Relaxed structures: Ag(001) on La-ended La2SiO5(010) (X1 oxyorthosilicate structure)

The metal film is strained to fit the substrate, and the learned potential PET-MAD placed it. DFT then relaxed the substrate's upper half and the film's two nearest planes, with the rest of the film rigid.

The substrate's slab alone (32 La, 80 O and 16 Si atoms), relaxed in r2SCAN+rVV10:
128
Lattice="2.9526 8.806 0 -14.0626 0 0 0 0 34.1279" pbc="T T F"
O -11.446 0.568 5.5
O -4.415 0.568 5.5
O -10.372 7.233 5.8
O -3.341 7.233 5.8
O -6.086 7.459 6.141
O 0.946 7.459 6.141
Si -9.649 8.622 6.276
Si -2.617 8.622 6.276
O -11.961 5.086 6.354
O -4.929 5.086 6.354
La -7.34 4.484 6.644
La -0.308 4.484 6.644
Si -11.773 6.706 6.583
Si -4.742 6.706 6.583
O -6.774 0.803 6.786
O 0.258 0.803 6.786
La -9.475 0.858 6.802
La -2.443 0.858 6.802
O -9.085 3.192 6.811
O -2.054 3.192 6.811
O -8.743 8.224 7.728
O -1.712 8.224 7.728
O -11.491 6.842 8.183
O -4.46 6.842 8.183
La -10.868 4.381 8.369
La -3.837 4.381 8.369
O -8.675 5.584 8.367
O -1.644 5.584 8.367
O -6.275 3.578 8.479
O 0.756 3.578 8.479
O -10.855 1.915 8.947
O -3.824 1.915 8.947
Si -8.63 7.104 8.93
Si -1.599 7.104 8.93
La -13.122 1.282 8.968
La -6.09 1.282 8.968
O -8.483 0.983 9.232
O -1.452 0.983 9.232
O -7.282 7.083 9.864
O -0.251 7.083 9.864
O -9.723 7.59 10.015
O -2.692 7.59 10.015
Si -9.661 1.766 10.079
Si -2.63 1.766 10.079
O -9.311 3.325 10.448
O -2.279 3.325 10.448
La -7.174 4.609 10.467
La -0.143 4.609 10.467
O -11.915 5.282 10.501
O -4.884 5.282 10.501
La -5.06 7.651 10.564
La 1.971 7.651 10.564
O -13.449 0.857 11.379
O -10.022 0.889 11.376
O -6.418 0.857 11.379
O -2.99 0.889 11.376
La -8.581 7.832 12.122
La -1.549 7.832 12.122
O -5.953 3.354 12.268
O 1.079 3.354 12.268
La -10.683 4.519 12.341
La -3.652 4.519 12.341
O -8.417 5.406 12.32
O -1.386 5.406 12.32
Si -13.168 1.774 12.667
Si -6.136 1.774 12.667
O -10.779 6.984 12.775
O -3.748 6.984 12.775
O -6.231 7.571 12.915
O 0.8 7.571 12.915
O -11.915 1.179 13.518
O -4.884 1.179 13.518
O -7.357 1.792 13.766
O -0.325 1.792 13.766
Si -5.001 7.005 13.836
Si 2.03 7.005 13.836
O -9.725 3.321 14.171
O -2.694 3.321 14.171
La -9.559 0.957 14.342
La -2.528 0.957 14.342
La -7.493 4.299 14.269
La -0.462 4.299 14.269
O -12.218 5.434 14.259
O -5.186 5.434 14.259
O -8.228 7.912 15.052
O -1.197 7.912 15.052
O -4.84 7.978 15.122
O 2.192 7.978 15.122
La -13.066 0.975 15.729
La -6.035 0.975 15.729
O -8.937 5.47 15.907
O -1.906 5.47 15.907
O -6.239 3.319 16.047
O 0.792 3.319 16.047
La -11.014 4.144 16.075
La -3.983 4.144 16.075
Si -8.547 6.99 16.335
Si -1.516 6.99 16.335
O -10.793 1.676 16.451
O -3.762 1.676 16.451
O -8.249 1.266 16.901
O -1.218 1.266 16.901
O -9.733 7.792 17.196
O -2.701 7.792 17.196
O -7.369 6.799 17.457
O -0.337 6.799 17.457
Si -9.66 1.666 17.665
Si -2.629 1.666 17.665
O -11.935 5.362 17.801
O -4.903 5.362 17.801
La -5.16 7.662 17.831
La 1.871 7.662 17.831
O -9.619 3.22 18.178
O -2.588 3.22 18.178
La -7.186 4.27 18.257
La -0.154 4.27 18.257
O -9.922 0.523 18.777
O -2.891 0.523 18.777
La -8.765 7.689 19.444
La -1.734 7.689 19.444
O -8.569 5.557 19.737
O -1.538 5.557 19.737
O -10.975 7.181 19.732
O -3.943 7.181 19.732
O -12.797 3.601 19.755
O -5.766 3.601 19.755
La -10.89 4.736 19.772
La -3.859 4.736 19.772

The strained film alone (60 Ag atoms), relaxed in r2SCAN+rVV10:
60
Lattice="2.9526 8.806 0 -14.0626 0 0 0 0 34.1279" pbc="T T F"
Ag -12.217 0.261 21.935
Ag -9.404 0.261 21.935
Ag -6.592 0.261 21.935
Ag -3.779 0.261 21.935
Ag -0.967 0.261 21.935
Ag -12.17 3.196 21.935
Ag -9.357 3.196 21.935
Ag -6.545 3.196 21.935
Ag -3.732 3.196 21.935
Ag -0.92 3.196 21.935
Ag -9.311 6.132 21.935
Ag -6.498 6.132 21.935
Ag -3.686 6.132 21.935
Ag -0.873 6.132 21.935
Ag 1.939 6.132 21.935
Ag -10.786 1.729 23.957
Ag -7.974 1.729 23.957
Ag -5.161 1.729 23.957
Ag -2.349 1.729 23.957
Ag 0.464 1.729 23.957
Ag -10.74 4.664 23.957
Ag -7.927 4.664 23.957
Ag -5.115 4.664 23.957
Ag -2.302 4.664 23.957
Ag 0.51 4.664 23.957
Ag -10.693 7.6 23.957
Ag -7.88 7.6 23.957
Ag -5.068 7.6 23.957
Ag -2.255 7.6 23.957
Ag 0.557 7.6 23.957
Ag -12.214 0.263 26.007
Ag -9.401 0.263 26.007
Ag -6.589 0.263 26.007
Ag -3.776 0.263 26.007
Ag -0.964 0.263 26.007
Ag -12.167 3.198 26.007
Ag -9.355 3.198 26.007
Ag -6.542 3.198 26.007
Ag -3.73 3.198 26.007
Ag -0.917 3.198 26.007
Ag -9.308 6.133 26.007
Ag -6.495 6.133 26.007
Ag -3.683 6.133 26.007
Ag -0.87 6.133 26.007
Ag 1.942 6.133 26.007
Ag -10.784 1.73 28.044
Ag -7.972 1.73 28.044
Ag -5.159 1.73 28.044
Ag -2.347 1.73 28.044
Ag 0.466 1.73 28.044
Ag -10.737 4.666 28.044
Ag -7.925 4.666 28.044
Ag -5.112 4.666 28.044
Ag -2.3 4.666 28.044
Ag 0.513 4.666 28.044
Ag -10.691 7.601 28.044
Ag -7.878 7.601 28.044
Ag -5.066 7.601 28.044
Ag -2.253 7.601 28.044
Ag 0.559 7.601 28.044
